Relaxed structures from a DFT study of an O vacancy near the interface of Al2O3 on cation-terminated In0.5Ga0.5As(001)

They can include metastable forms and reference structures, such as a clean host or a free molecule. Learned potentials proposed many of the starting structures, and made any amorphous part.

A reaction's end (Al58As48Ga28H3In28O97, charge +1), relaxed in r2SCAN:
262
Lattice="11.849 0 0 0 11.7451 0 0.4268 0.5867 31.418" pbc="T T T"
In 6.546 5.621 0.046
In 0.454 0.113 0.076
Ga 9.105 3.128 0.114
O 7.906 10.611 0.127
Ga 2.677 3.31 0.241
In 11.444 6.601 0.294
In 6.15 0.067 0.451
Ga 2.906 9.187 0.879
Ga 8.989 9.281 0.865
As 4.391 4.74 1.514
As 7.658 1.814 1.665
As 10.266 4.709 1.667
As 1.689 1.676 1.822
As 1.558 7.474 1.84
As 7.545 7.476 1.754
As 10.559 10.784 1.9
As 4.439 10.643 2.004
In 0.063 3.223 3.132
In 5.933 3.273 3.084
Ga 9.031 0.373 3.237
Ga 3.117 6.086 3.195
Ga 8.896 6.081 3.251
In 6.008 8.973 3.292
In 0.093 9.118 3.332
Ga 3.021 0.36 3.393
As 1.702 4.643 4.639
As 7.647 10.548 4.63
As 4.472 1.806 4.72
As 10.322 1.847 4.719
As 7.532 4.636 4.693
As 4.345 7.598 4.732
As 10.306 7.577 4.68
As 1.704 10.558 4.789
In 6.047 0.254 6.137
In 0.106 6.135 6.122
Ga 8.969 9.081 6.135
In 11.907 0.317 6.162
Ga 3.053 3.224 6.162
Ga 8.934 3.238 6.186
In 5.988 6.144 6.17
Ga 3.038 9.09 6.23
As 7.603 1.74 7.643
As 1.686 1.76 7.628
As 4.396 4.682 7.641
As 10.331 4.698 7.618
As 1.656 7.613 7.644
As 7.592 7.636 7.615
As 4.429 10.567 7.638
As 10.324 10.553 7.606
Ga 3.045 0.283 9.09
Ga 8.981 0.27 9.084
In 6.005 3.22 9.105
In 11.924 3.222 9.091
Ga 3.032 6.147 9.083
Ga 8.968 6.17 9.07
In 5.999 9.086 9.11
In 11.897 9.09 9.1
As 10.339 1.74 10.56
As 4.401 1.756 10.564
As 1.656 4.717 10.552
As 7.609 4.718 10.557
As 4.402 7.584 10.555
As 10.318 7.601 10.579
As 7.622 10.547 10.551
As 1.652 10.564 10.552
In 6.066 0.318 11.991
Ga 3.028 3.255 11.984
Ga 8.994 3.251 11.996
Ga 2.989 9.033 11.965
Ga 8.938 9.055 12.026
In 11.932 0.292 12.059
In 6.011 6.16 12.068
In 11.922 6.153 12.07
As 4.419 10.511 13.303
As 7.628 1.834 13.47
As 1.654 1.86 13.47
As 4.387 4.681 13.501
As 10.298 10.516 13.47
As 10.364 4.646 13.553
As 1.67 7.607 13.55
As 7.598 7.615 13.585
Ga 3.132 0.32 14.654
Ga 8.979 0.315 14.861
In 5.899 9.133 14.927
In 5.97 3.219 14.975
Ga 2.982 6.054 15.012
Ga 8.957 6.056 15.009
In 11.847 9.047 14.985
In 12.002 3.302 15.138
As 1.719 10.698 16.067
As 4.504 1.509 16.3
As 7.404 10.814 16.282
As 10.373 1.622 16.444
As 4.388 7.577 16.435
As 7.636 4.552 16.529
As 10.27 7.575 16.543
As 1.663 4.809 16.674
Ga 8.66 9.152 17.436
Ga 2.812 9.093 17.497
Ga 3.036 2.921 17.57
In 6.354 6.452 17.745
In 0.454 0.423 17.775
Ga 8.921 2.849 17.973
In 6.099 0.449 18.224
O 1.223 8.399 18.196
O 7.335 8.159 18.368
O 1.718 1.903 18.599
In 11.661 6.904 18.713
O 7.933 1.48 18.896
O 4.269 3.351 18.95
H 1.32 4.671 18.905
H 9.696 3.717 19.01
O 2.843 10.107 19.135
O 8.761 10.073 19.169
O 3.347 6.085 19.488
O 4.412 0.719 19.582
Al 1.154 9.45 19.627
O 11.931 11.053 19.571
O 0.943 4.289 19.73
Al 7.193 9.265 19.745
O 5.737 10.232 19.728
Al 4.542 4.875 19.755
O 6.038 5.855 19.764
Al 1.302 2.604 20.139
O 11.275 8.829 20.09
Al 10.198 10.551 20.108
Al 4.095 10.822 20.158
Al 4.458 2.243 20.556
Al 8.133 1.463 20.689
O 11.558 2.341 20.814
O 6.353 2.191 20.862
Al 3.033 6.939 20.929
O 2.036 8.393 20.942
O 9.84 0.43 21.029
Al 0.525 5.494 20.957
O 2.695 2.787 21.188
O 7.201 8.199 21.209
O 4.787 4.027 21.337
Al 6.161 6.709 21.333
O 8.663 3.07 21.431
O 9.523 9.752 21.64
Al 10.371 3.299 21.83
Al 10.884 8.588 21.756
O 3.199 10.619 21.817
O 7.508 11.917 21.849
Al 6.728 3.677 21.862
O 2.095 5.67 21.859
O 4.506 6.99 21.943
Al 11.377 0.933 21.992
O 11.028 4.953 22.018
O 4.428 1.108 22.143
O 6.952 5.43 22.301
Al 3.099 4.104 22.402
O 1.276 0.874 22.462
O 9.856 7.396 22.494
Al 2.158 9.286 22.502
Al 6.11 1.048 22.553
Al 8.363 8.562 22.575
O 0.34 9.158 22.733
Al 9.017 11.362 22.833
Al 2.967 12.119 22.823
O 11.023 2.334 23.203
O 10.871 11.462 23.249
O 6.601 2.673 23.309
Al 10.354 5.966 23.405
O 1.625 3.776 23.578
O 2.865 8.111 23.636
O 4.173 4.787 23.653
Al 3.801 6.582 23.787
O 8.473 9.924 23.78
O 8.876 1.132 23.909
Al 1.207 2.074 23.867
O 7.57 7.627 23.869
Al 7.389 5.907 23.975
O 9.032 5.095 24.142
Al 11.909 10.336 24.073
O 1.881 10.382 24.18
O 2.885 1.362 24.331
O 6.253 12.156 24.317
O 11.76 6.34 24.405
Al 7.38 1.752 24.574
Al 1.203 5.108 24.73
O 5.226 6.784 24.781
Al 10.333 1.629 24.893
Al 2.434 8.961 25.14
O 12.133 1.416 25.21
Al 5.065 4.755 25.232
O 6.853 4.791 25.209
O 2.644 5.938 25.243
Al 8.144 8.873 25.189
O 10.998 9.533 25.323
O 6.336 9.499 25.418
O 9.452 7.52 25.581
Al 8.581 4.107 25.694
Al 11.395 7.748 25.731
O 10.276 3.324 25.752
Al 6.1 11.202 25.817
Al 3.756 1.502 25.891
O 4.664 3.08 25.928
Al 5.388 8.12 25.947
O 7.861 2.497 26.042
O 1.244 8.287 26.211
O 1.056 4.278 26.292
O 3.733 8.731 26.268
O 9.759 12.212 26.256
O 4.596 11.802 26.476
O 8.576 9.66 26.756
Al 10.251 10.486 26.775
Al 0.763 1.032 26.851
O 4.551 5.375 26.926
Al 2.641 5.093 27.026
O 2.42 1.492 27.092
Al 11.436 3.649 27.086
O 11.15 6.532 27.057
Al 9.382 6.617 27.093
O 6.588 7.442 27.108
O 12.111 11.158 27.071
O 8.755 4.994 27.245
O 6.961 12.025 27.173
Al 8.47 1.244 27.356
Al 2.61 8.077 27.644
Al 4.887 3.66 27.714
O 11.55 2.046 27.848
O 1.925 6.432 27.985
Al 7.622 8.793 28.095
O 3.133 3.793 28.193
Al 5.613 6.315 28.172
O 10.825 9.436 28.246
Al 5.444 12.076 28.342
O 4.934 2.066 28.404
O 8.816 2.622 28.53
O 6.294 4.592 28.471
Al 12.118 6.183 28.468
O 8.874 7.425 28.506
O 4.172 7.537 28.452
O 6.052 9.688 28.463
Al 12.219 10.404 28.641
Al 3.104 1.942 28.745
Al 8.034 4.183 28.73
O 11.765 4.469 28.678
O 1.966 9.51 28.704
O 9.259 11.996 28.779
O 3.734 11.883 29.114
Al 10.557 1.397 29.222
Al 10.001 8.448 29.497
Al 5.194 8.551 29.471
O 8.437 9.47 29.559
O 11.44 7.163 29.693
O 11.749 11.767 29.722
O 6.21 7.109 29.764
Al 3.037 10.472 29.772
Al 8.096 11.14 29.794
O 6.548 12.025 29.813
O 1.728 2.11 29.886
Al 0.65 3.514 30.023
O 8.343 4.726 30.431
O 10.897 2.662 30.559
O 4.18 9.381 30.606
H 4.127 3.236 30.672
O 1.505 4.642 31.047
O 10.478 8.808 31.201
O 2.143 10.792 31.246

A reaction's end (Al58As48Ga28H3In28O97, charge +1), relaxed in r2SCAN:
262
Lattice="11.849 0 0 0 11.7451 0 0.4268 0.5867 31.418" pbc="T T T"
In 6.541 5.634 0.029
In 0.469 0.117 0.071
Ga 9.105 3.14 0.108
O 7.908 10.612 0.132
Ga 2.671 3.317 0.24
In 11.446 6.609 0.283
In 6.154 0.067 0.459
Ga 2.921 9.177 0.871
Ga 8.996 9.285 0.857
As 4.401 4.741 1.515
As 7.668 1.814 1.666
As 10.276 4.713 1.666
As 1.702 1.671 1.827
As 1.567 7.468 1.837
As 7.557 7.473 1.75
As 10.571 10.782 1.898
As 4.446 10.633 2.009
In 0.072 3.22 3.123
In 5.944 3.273 3.079
Ga 9.044 0.37 3.231
Ga 3.131 6.084 3.19
Ga 8.907 6.077 3.247
In 6.023 8.965 3.286
In 0.107 9.116 3.325
Ga 3.031 0.352 3.395
As 1.72 4.632 4.633
As 7.665 10.538 4.627
As 4.489 1.799 4.72
As 10.338 1.84 4.719
As 7.548 4.628 4.696
As 4.363 7.59 4.734
As 10.325 7.569 4.68
As 1.716 10.547 4.796
In 6.066 0.244 6.128
In 0.129 6.123 6.112
Ga 8.988 9.072 6.131
In 11.918 0.309 6.163
Ga 3.068 3.216 6.156
Ga 8.951 3.227 6.184
In 6.006 6.135 6.171
Ga 3.058 9.078 6.227
As 7.624 1.721 7.644
As 1.703 1.752 7.629
As 4.415 4.668 7.644
As 10.36 4.682 7.614
As 1.685 7.59 7.644
As 7.617 7.624 7.619
As 10.338 10.541 7.614
As 4.455 10.553 7.636
Ga 8.989 0.25 9.094
Ga 3.07 0.273 9.074
In 6.023 3.199 9.096
In 11.939 3.204 9.097
Ga 3.06 6.13 9.091
Ga 9.005 6.156 9.06
In 6.025 9.075 9.11
In 11.922 9.067 9.083
As 7.651 4.687 10.534
As 1.685 10.543 10.527
As 4.427 1.731 10.564
As 10.361 1.709 10.572
As 1.679 4.696 10.564
As 4.44 7.567 10.567
As 10.352 7.586 10.579
As 7.631 10.531 10.58
Ga 3.03 9.043 11.948
In 11.955 0.233 12.045
In 6.063 0.297 12.028
Ga 3.049 3.22 11.978
Ga 9.004 3.217 11.995
In 6.09 6.143 12.044
Ga 8.973 9.035 12.029
In 11.956 6.143 12.075
As 4.461 4.646 13.448
As 4.415 10.491 13.362
As 1.682 1.787 13.463
As 7.651 1.804 13.494
As 10.369 4.637 13.533
As 1.683 7.661 13.537
As 10.331 10.483 13.494
As 7.669 7.582 13.589
Ga 3.08 11.986 14.746
Ga 3.129 6.154 14.848
Ga 9.005 0.278 14.888
In 6.007 9.137 14.908
In 5.983 3.185 14.998
In 11.919 3.16 15.042
Ga 9.032 6.05 15.057
In 11.819 9.001 15.058
As 1.598 10.716 16.247
As 4.529 1.433 16.322
As 1.903 4.6 16.315
As 7.501 10.745 16.328
As 4.494 7.568 16.394
As 10.363 1.593 16.505
As 7.645 4.542 16.525
As 10.422 7.404 16.678
Ga 2.887 9.054 17.426
Ga 8.792 9.081 17.517
Ga 3.125 2.866 17.623
In 6.423 6.441 17.79
In 0.416 0.55 18.043
Ga 8.873 2.847 18.003
In 0.703 6.087 18.013
O 1.502 8 18.22
In 6.104 0.402 18.278
O 7.386 8.16 18.397
O 1.583 2.246 18.566
O 7.864 1.507 18.925
O 4.357 3.352 18.94
H 9.651 3.721 19.021
O 2.818 10.02 19.12
O 8.784 10.127 19.157
O 3.352 6.031 19.518
O 4.326 0.728 19.588
Al 1.351 9.044 19.618
O 5.734 10.272 19.669
O 0.655 4.841 19.791
Al 4.583 4.86 19.79
O 6.065 5.862 19.795
Al 7.219 9.306 19.753
Al 1.142 3.114 20.04
O 11.472 9.171 19.97
O 11.726 11.668 19.977
Al 10.193 10.656 20.159
Al 4.055 10.819 20.15
Al 4.394 2.271 20.572
Al 8.042 1.502 20.745
O 11.492 2.554 20.778
O 6.293 2.224 20.896
Al 3.119 6.845 21
H 11.845 7.067 20.974
O 2.184 8.303 20.987
O 9.631 0.539 21.092
O 2.588 3.024 21.055
O 7.211 8.246 21.208
O 4.768 4.045 21.377
Al 0.475 5.597 21.367
Al 6.215 6.738 21.364
O 8.584 3.13 21.491
O 9.586 9.679 21.535
Al 11.466 0.888 21.636
Al 10.986 8.492 21.574
O 3.216 10.624 21.801
Al 10.31 3.32 21.928
Al 6.731 3.713 21.915
O 7.383 11.941 21.898
O 2.152 5.708 22.021
O 4.567 6.974 21.98
O 4.319 1.216 22.159
O 10.928 4.966 22.239
O 1.29 0.954 22.378
Al 3.093 4.107 22.443
O 6.932 5.468 22.372
O 9.867 7.451 22.502
Al 8.444 8.612 22.546
Al 2.191 9.276 22.504
Al 6.012 1.102 22.594
O 0.378 9.122 22.654
Al 9.023 11.485 22.797
Al 2.9 12.115 22.839
O 10.906 11.486 23.051
O 11.048 2.341 23.214
O 6.54 2.708 23.354
Al 10.253 6.08 23.541
O 1.612 3.786 23.596
O 4.181 4.77 23.704
O 2.92 8.137 23.659
O 8.536 10.005 23.725
Al 1.077 2.088 23.789
Al 3.82 6.578 23.834
O 8.864 1.189 23.92
O 7.604 7.715 23.864
Al 11.878 10.342 23.922
Al 7.227 6.021 24.078
O 1.878 10.408 24.107
O 8.931 5.207 24.255
O 6.193 0.463 24.356
O 2.823 1.34 24.351
O 11.772 6.392 24.425
Al 7.357 1.779 24.59
Al 1.195 5.133 24.742
O 5.319 6.829 24.726
Al 10.331 1.684 24.882
Al 2.453 9.023 25.127
Al 8.185 8.961 25.137
O 12.112 1.433 25.211
Al 5.048 4.622 25.253
O 6.799 4.78 25.263
O 2.647 5.963 25.253
O 11.043 9.598 25.27
O 6.369 9.555 25.412
O 9.509 7.578 25.544
Al 8.543 4.147 25.71
Al 11.434 7.808 25.72
O 10.26 3.369 25.757
Al 6.086 11.239 25.844
Al 3.704 1.466 25.891
Al 5.425 8.165 25.913
O 4.643 3.017 25.974
O 7.85 2.52 26.058
O 1.276 8.343 26.214
O 3.764 8.758 26.245
O 9.759 0.505 26.255
O 1.052 4.31 26.309
O 4.575 11.8 26.524
O 8.608 9.7 26.729
Al 10.29 10.526 26.737
Al 0.749 1.061 26.841
O 4.548 5.358 26.902
Al 2.639 5.108 27.034
O 11.17 6.58 27.047
O 2.404 1.496 27.124
Al 11.424 3.677 27.088
Al 9.403 6.655 27.054
O 6.6 7.462 27.084
O 12.109 11.189 27.08
O 6.953 12.058 27.196
O 8.754 5.04 27.255
Al 8.471 1.275 27.36
Al 2.625 8.099 27.619
Al 4.877 3.661 27.748
O 11.551 2.077 27.858
O 1.934 6.458 27.984
Al 5.622 6.327 28.135
Al 7.645 8.826 28.062
O 3.123 3.811 28.214
O 10.841 9.454 28.226
O 4.187 7.548 28.424
O 6.069 9.699 28.45
Al 5.434 12.1 28.362
O 4.93 2.086 28.47
O 8.818 2.657 28.534
O 6.29 4.609 28.473
Al 12.124 6.209 28.456
O 8.889 7.461 28.469
Al 12.228 10.422 28.636
Al 8.037 4.216 28.727
O 11.761 4.499 28.684
O 1.975 9.526 28.697
Al 3.095 1.95 28.764
O 9.255 12.032 28.795
O 3.728 11.897 29.143
Al 10.562 1.417 29.225
Al 5.208 8.558 29.448
Al 10.011 8.471 29.475
O 8.451 9.491 29.543
O 6.215 7.113 29.747
O 11.446 7.182 29.688
O 11.753 11.781 29.728
Al 3.04 10.473 29.774
Al 8.099 11.155 29.793
O 6.542 12.023 29.831
O 1.726 2.131 29.912
Al 0.646 3.538 30.023
O 8.341 4.747 30.438
O 10.897 2.682 30.565
O 4.19 9.377 30.596
H 4.133 3.257 30.682
O 1.499 4.656 31.064
O 10.481 8.817 31.191
O 2.147 10.782 31.254

A reaction's end (Al58As48Ga28H3In28O97, charge +1), relaxed in r2SCAN:
262
Lattice="11.849 0 0 0 11.7451 0 0.4268 0.5867 31.418" pbc="T T T"
In 6.538 5.62 0.019
In 0.458 0.085 0.06
Ga 9.111 3.129 0.121
O 7.881 10.543 0.103
Ga 2.672 3.291 0.247
In 11.426 6.623 0.302
In 6.165 0.04 0.452
Ga 2.938 9.161 0.858
Ga 8.992 9.257 0.854
As 4.401 4.726 1.506
As 7.67 1.794 1.661
As 10.281 4.704 1.673
As 1.692 1.646 1.823
As 1.575 7.461 1.829
As 7.557 7.45 1.75
As 10.564 10.761 1.887
As 4.451 10.622 2.005
In 0.08 3.208 3.126
In 5.947 3.259 3.075
Ga 9.048 0.356 3.232
Ga 3.134 6.072 3.187
Ga 8.908 6.062 3.254
In 6.029 8.956 3.285
In 0.114 9.108 3.323
Ga 3.032 0.342 3.392
As 1.723 4.627 4.632
As 7.667 10.531 4.626
As 4.489 1.791 4.716
As 10.339 1.832 4.715
As 7.545 4.616 4.695
As 4.365 7.582 4.729
As 10.327 7.564 4.676
As 1.717 10.543 4.795
In 6.068 0.24 6.128
In 0.131 6.12 6.113
Ga 8.993 9.068 6.132
In 11.92 0.306 6.165
Ga 3.072 3.212 6.157
Ga 8.952 3.22 6.184
In 6.008 6.131 6.17
Ga 3.061 9.073 6.224
As 7.624 1.72 7.643
As 1.703 1.753 7.629
As 4.416 4.668 7.643
As 10.359 4.679 7.61
As 1.688 7.591 7.641
As 7.618 7.622 7.616
As 10.339 10.541 7.614
As 4.455 10.551 7.633
Ga 3.071 0.274 9.075
Ga 8.992 0.254 9.097
In 6.026 3.203 9.098
In 11.94 3.207 9.1
Ga 3.062 6.134 9.092
Ga 9.007 6.157 9.06
In 6.029 9.077 9.112
In 11.93 9.072 9.085
As 7.651 4.693 10.536
As 1.687 10.551 10.532
As 4.427 1.736 10.56
As 10.36 1.714 10.575
As 1.679 4.705 10.561
As 4.442 7.572 10.568
As 10.358 7.59 10.572
As 7.634 10.537 10.579
In 6.064 0.306 12.026
Ga 3.049 3.228 11.974
Ga 9.004 3.227 12.002
In 6.092 6.152 12.05
Ga 3.033 9.049 11.954
Ga 8.989 9.046 12.023
In 11.957 0.245 12.054
In 11.959 6.153 12.08
As 4.458 4.651 13.445
As 4.416 10.506 13.364
As 1.679 1.81 13.464
As 7.649 1.81 13.498
As 10.372 4.648 13.536
As 1.682 7.673 13.542
As 10.339 10.49 13.5
As 7.69 7.59 13.574
Ga 3.075 12.006 14.743
Ga 3.119 6.152 14.848
Ga 9.012 0.288 14.891
In 6.047 9.162 14.883
In 5.978 3.192 15.001
In 11.922 3.183 15.058
Ga 9.06 6.081 15.067
In 11.823 9.008 15.081
As 1.595 10.75 16.25
As 4.509 1.453 16.328
As 1.879 4.636 16.343
As 4.535 7.574 16.336
As 7.524 10.752 16.342
As 10.368 1.602 16.51
As 7.66 4.548 16.509
As 10.454 7.407 16.706
Ga 2.959 9.089 17.344
Ga 8.827 9.082 17.523
Ga 3.082 2.882 17.627
In 6.433 6.447 17.756
Ga 8.878 2.86 18
In 0.4 0.567 18.082
In 0.77 6.102 18.14
O 1.611 8.008 18.14
In 6.109 0.423 18.26
O 7.404 8.155 18.383
O 1.546 2.281 18.595
O 7.86 1.526 18.928
O 4.346 3.355 18.922
H 9.639 3.735 19.029
O 2.916 10.036 19.063
O 8.813 10.107 19.189
O 3.303 6.011 19.501
Al 1.474 9.052 19.532
O 4.356 0.74 19.597
Al 7.235 9.3 19.728
O 5.776 10.29 19.674
Al 4.563 4.868 19.759
O 6.038 5.883 19.763
O 11.611 9.214 19.834
O 0.606 4.861 19.868
O 11.701 11.692 20.013
Al 1.103 3.149 20.086
Al 4.1 10.827 20.145
Al 10.259 10.548 20.194
Al 4.375 2.296 20.558
Al 8.027 1.52 20.74
O 11.455 2.55 20.809
O 6.282 2.264 20.902
O 2.246 8.329 20.944
O 2.584 3.021 21.046
Al 3.077 6.811 20.997
O 9.591 0.458 21.124
O 7.202 8.234 21.195
Al 6.176 6.741 21.333
Al 11.232 8.261 21.344
O 4.756 4.078 21.353
Al 0.342 5.802 21.38
O 8.588 3.13 21.508
O 9.754 9.348 21.454
Al 11.441 0.882 21.642
H 9.533 6.488 21.798
O 3.242 10.631 21.792
Al 6.73 3.745 21.916
O 7.351 12.01 21.931
Al 10.317 3.349 21.984
O 2.127 5.713 22.047
O 4.544 6.97 21.957
O 4.291 1.26 22.16
O 1.27 0.93 22.382
Al 3.075 4.12 22.418
O 10.909 4.973 22.355
O 6.929 5.512 22.365
O 9.677 7.152 22.49
Al 8.463 8.593 22.476
Al 2.208 9.27 22.479
Al 5.977 1.169 22.593
O 0.396 9.079 22.58
Al 8.98 11.613 22.817
Al 2.892 12.115 22.819
O 10.858 11.457 23.068
O 11.043 2.307 23.236
O 6.511 2.76 23.368
O 1.668 3.723 23.612
O 8.485 10.051 23.568
O 4.198 4.772 23.677
O 2.936 8.14 23.655
Al 1.074 2.052 23.797
Al 3.834 6.578 23.793
Al 11.845 10.261 23.847
Al 10.24 6.047 23.872
O 7.647 7.75 23.905
O 8.834 1.247 23.963
Al 7.184 6.033 24.102
O 1.845 10.381 24.076
O 8.843 5.064 24.229
O 6.153 0.512 24.366
O 2.807 1.28 24.364
O 11.922 6.342 24.421
Al 7.312 1.828 24.607
Al 1.289 5.073 24.729
O 5.338 6.873 24.679
Al 10.336 1.687 24.904
Al 7.977 9.144 24.996
Al 2.466 9.04 25.111
O 12.109 1.451 25.24
O 11.06 9.493 25.222
Al 5.002 4.603 25.253
O 6.747 4.795 25.304
O 2.716 5.925 25.276
O 9.757 7.214 25.329
O 6.272 9.622 25.36
Al 8.5 4.12 25.734
Al 11.563 7.715 25.698
O 10.25 3.358 25.782
Al 6.016 11.297 25.844
Al 3.661 1.468 25.9
Al 5.399 8.172 25.907
O 4.611 3.006 25.98
O 7.813 2.507 26.102
O 1.332 8.325 26.219
O 3.77 8.792 26.242
O 9.748 12.188 26.241
O 1.085 4.287 26.316
O 8.643 9.551 26.578
O 4.534 11.817 26.557
Al 10.33 10.452 26.663
Al 0.742 1.035 26.854
O 4.562 5.346 26.918
Al 9.504 6.591 26.988
O 6.602 7.455 27.03
O 12.125 11.147 27.035
O 2.386 1.499 27.149
Al 11.453 3.651 27.09
Al 2.659 5.096 27.058
O 11.261 6.582 27.094
O 6.945 12.026 27.188
O 8.777 5.018 27.259
Al 8.47 1.236 27.363
Al 2.644 8.093 27.613
Al 4.893 3.653 27.759
O 11.536 2.048 27.861
O 1.974 6.448 28.016
Al 7.662 8.76 27.991
Al 5.649 6.316 28.113
O 3.142 3.802 28.239
O 10.839 9.437 28.186
O 8.935 7.441 28.359
O 4.219 7.549 28.394
O 6.101 9.674 28.395
Al 5.423 12.097 28.374
O 4.942 2.08 28.483
O 8.84 2.627 28.543
O 6.317 4.596 28.469
Al 12.175 6.179 28.509
Al 12.223 10.408 28.612
Al 8.062 4.196 28.732
O 11.786 4.469 28.69
O 1.976 9.515 28.69
Al 3.099 1.949 28.781
O 9.23 12.005 28.797
Al 10.528 1.409 29.224
O 3.725 11.892 29.153
Al 10.02 8.44 29.432
Al 5.238 8.558 29.421
O 8.456 9.445 29.465
O 6.255 7.112 29.712
O 11.449 7.16 29.703
O 11.745 11.761 29.702
Al 3.04 10.46 29.768
Al 8.076 11.096 29.766
O 6.529 11.982 29.824
O 1.723 2.107 29.921
Al 0.643 3.509 30.041
O 8.358 4.736 30.437
O 10.893 2.66 30.574
O 4.212 9.371 30.57
H 4.132 3.22 30.692
O 1.503 4.634 31.065
O 10.463 8.811 31.156
O 2.15 10.758 31.249
